Relaxed surfaces of La3Ir2Cu (Pnma)

Miller indices refer to the conventional cell with roughly a = 12.0 Å, b = 4.2 Å, c = 11.8 Å. A slab's termination, or an adsorbate's site, needn't be the most stable one. Unless it was free, the lattice is the bulk crystal's, which may come from another functional.

A (001) slab with H added as an adsorbate (Cu8HIr16La24), relaxed in RPBE with the first 32 atoms held:
49
Lattice="8.4927 0 0 0 12.1311 0 0 0 25.9639" pbc="T T F"
La 1.062 9.663 6.517
La 5.308 9.663 6.517
Ir 1.062 6.394 7.014
Ir 5.308 6.394 7.014
Cu 3.185 7.742 7.235
Cu 7.431 7.742 7.235
La 3.185 0.813 7.451
La 7.431 0.813 7.451
La 3.185 4.636 7.88
La 7.431 4.636 7.88
Ir 3.185 10.152 8.372
Ir 7.431 10.152 8.372
Ir 1.062 2.077 8.938
Ir 5.308 2.077 8.938
La 1.062 7.407 9.532
La 5.308 7.407 9.532
Cu 1.062 4.423 10.21
Cu 5.308 4.423 10.21
La 1.062 11.376 10.193
La 5.308 11.376 10.193
La 3.185 2.367 10.973
La 7.431 2.367 10.973
Ir 3.185 5.735 10.989
Ir 7.431 5.735 10.989
La 3.185 8.433 12.49
La 7.431 8.433 12.49
Ir 3.185 11.8 12.475
Ir 7.431 11.8 12.475
La 1.062 5.31 13.271
La 5.308 5.31 13.271
Cu 1.062 10.489 13.254
Cu 5.308 10.489 13.254
La 5.308 1.327 13.932
La 1.062 1.334 13.951
Ir 1.062 8.142 14.506
Ir 5.308 8.138 14.52
Ir 3.169 4.065 15.078
Ir 7.447 4.065 15.078
La 3.189 10.684 15.592
La 7.427 10.684 15.592
La 3.073 6.834 16.071
La 7.543 6.834 16.071
Cu 3.171 1.667 16.258
Cu 7.445 1.667 16.258
Ir 5.308 0.325 16.449
Ir 1.062 0.288 16.451
La 5.308 3.591 16.913
La 1.062 3.67 16.976
H 1.062 6.043 17.561

A (001) slab with H added as an adsorbate (Cu8HIr16La24), relaxed in RPBE with the first 32 atoms held:
49
Lattice="8.4927 0 0 0 12.1311 0 0 0 25.9639" pbc="T T F"
La 1.062 9.663 6.517
La 5.308 9.663 6.517
Ir 1.062 6.394 7.014
Ir 5.308 6.394 7.014
Cu 3.185 7.742 7.235
Cu 7.431 7.742 7.235
La 3.185 0.813 7.451
La 7.431 0.813 7.451
La 3.185 4.636 7.88
La 7.431 4.636 7.88
Ir 3.185 10.152 8.372
Ir 7.431 10.152 8.372
Ir 1.062 2.077 8.938
Ir 5.308 2.077 8.938
La 1.062 7.407 9.532
La 5.308 7.407 9.532
Cu 1.062 4.423 10.21
Cu 5.308 4.423 10.21
La 1.062 11.376 10.193
La 5.308 11.376 10.193
La 3.185 2.367 10.973
La 7.431 2.367 10.973
Ir 3.185 5.735 10.989
Ir 7.431 5.735 10.989
La 3.185 8.433 12.49
La 7.431 8.433 12.49
Ir 3.185 11.8 12.475
Ir 7.431 11.8 12.475
La 1.062 5.31 13.271
La 5.308 5.31 13.271
Cu 1.062 10.489 13.254
Cu 5.308 10.489 13.254
La 1.062 1.315 13.931
La 5.308 1.363 13.922
Ir 1.062 8.128 14.507
Ir 5.308 8.144 14.538
Ir 3.197 4.09 15.088
Ir 7.419 4.09 15.088
La 3.201 10.697 15.589
La 7.415 10.697 15.589
La 3.192 6.873 16.012
La 7.424 6.873 16.012
Cu 3.124 1.672 16.21
Cu 7.492 1.672 16.21
Ir 5.308 0.405 16.446
Ir 1.062 0.266 16.594
La 5.308 3.548 16.957
La 1.062 3.642 16.953
H 1.062 10.804 17.172

A (001) slab with H added as an adsorbate (Cu8HIr16La24), relaxed in RPBE with the first 32 atoms held:
49
Lattice="8.4927 0 0 0 12.1311 0 0 0 25.9639" pbc="T T F"
La 1.062 9.663 6.517
La 5.308 9.663 6.517
Ir 1.062 6.394 7.014
Ir 5.308 6.394 7.014
Cu 3.185 7.742 7.235
Cu 7.431 7.742 7.235
La 3.185 0.813 7.451
La 7.431 0.813 7.451
La 3.185 4.636 7.88
La 7.431 4.636 7.88
Ir 3.185 10.152 8.372
Ir 7.431 10.152 8.372
Ir 1.062 2.077 8.938
Ir 5.308 2.077 8.938
La 1.062 7.407 9.532
La 5.308 7.407 9.532
Cu 1.062 4.423 10.21
Cu 5.308 4.423 10.21
La 1.062 11.376 10.193
La 5.308 11.376 10.193
La 3.185 2.367 10.973
La 7.431 2.367 10.973
Ir 3.185 5.735 10.989
Ir 7.431 5.735 10.989
La 3.185 8.433 12.49
La 7.431 8.433 12.49
Ir 3.185 11.8 12.475
Ir 7.431 11.8 12.475
La 1.062 5.31 13.271
La 5.308 5.31 13.271
Cu 1.062 10.489 13.254
Cu 5.308 10.489 13.254
La 5.308 1.337 13.929
La 1.062 1.354 13.932
Ir 5.308 8.146 14.545
Ir 1.062 8.197 14.646
Ir 3.188 4.096 15.089
Ir 7.428 4.096 15.089
La 3.174 10.709 15.592
La 7.442 10.709 15.592
La 3.214 6.883 16.05
La 7.402 6.883 16.05
Cu 3.188 1.694 16.215
Cu 7.428 1.694 16.215
H 1.062 8.866 16.248
Ir 1.062 0.366 16.451
Ir 5.308 0.352 16.458
La 5.308 3.585 16.947
La 1.062 3.6 16.951

A (001) slab with NH added as an adsorbate (Cu8HIr16La24N), relaxed in RPBE with the first 32 atoms held:
50
Lattice="8.4927 0 0 0 12.1311 0 0 0 25.9639" pbc="T T F"
La 1.062 9.663 6.517
La 5.308 9.663 6.517
Ir 1.062 6.394 7.014
Ir 5.308 6.394 7.014
Cu 3.185 7.742 7.235
Cu 7.431 7.742 7.235
La 3.185 0.813 7.451
La 7.431 0.813 7.451
La 3.185 4.636 7.88
La 7.431 4.636 7.88
Ir 3.185 10.152 8.372
Ir 7.431 10.152 8.372
Ir 1.062 2.077 8.938
Ir 5.308 2.077 8.938
La 1.062 7.407 9.532
La 5.308 7.407 9.532
Cu 1.062 4.423 10.21
Cu 5.308 4.423 10.21
La 1.062 11.376 10.193
La 5.308 11.376 10.193
La 3.185 2.367 10.973
La 7.431 2.367 10.973
Ir 3.185 5.735 10.989
Ir 7.431 5.735 10.989
La 3.185 8.433 12.49
La 7.431 8.433 12.49
Ir 3.185 11.8 12.475
Ir 7.431 11.8 12.475
La 1.062 5.31 13.271
La 5.308 5.31 13.271
Cu 1.062 10.489 13.254
Cu 5.308 10.489 13.254
La 5.308 1.312 13.923
La 1.062 1.336 13.966
Ir 1.061 8.152 14.459
Ir 5.308 8.164 14.486
Ir 3.176 4.016 15.038
Ir 7.44 4.016 15.038
La 3.197 10.663 15.596
La 7.419 10.663 15.596
La 2.986 6.78 16.142
La 7.63 6.781 16.142
Cu 3.167 1.641 16.248
Cu 7.45 1.641 16.248
Ir 1.062 0.245 16.448
Ir 5.308 0.309 16.444
La 5.308 3.578 16.86
La 1.062 3.681 17.052
N 1.062 6.007 17.54
H 1.06 6.441 18.481
